Relaxed structures: bilayer NaSnPO3F(OH)

The layers stand free in vacuum.

One layer alone (2 F, 2 H, 2 Na, 8 O, 2 P and 2 Sn atoms), relaxed in r2SCAN+rVV10:
18
Lattice="4.7667 0 0 0 5.1722 0 0 0 32.4" pbc="T T F"
H 3.947 3.879 16.349
O 3.142 3.879 16.876
Sn 1.36 1.293 18.217
P 3.515 3.879 18.45
O 0.247 3.879 18.581
O 2.85 2.631 19.04
O 2.85 5.127 19.04
F 0.787 1.293 20.17
Na 1.305 3.879 20.694
Na 3.462 1.293 20.974
F 3.979 3.879 21.499
O 1.917 0.045 22.629
O 1.917 2.541 22.629
O 4.519 1.293 23.089
P 1.251 1.293 23.22
Sn 3.406 3.879 23.452
O 1.626 1.293 24.793
H 0.821 1.293 25.321
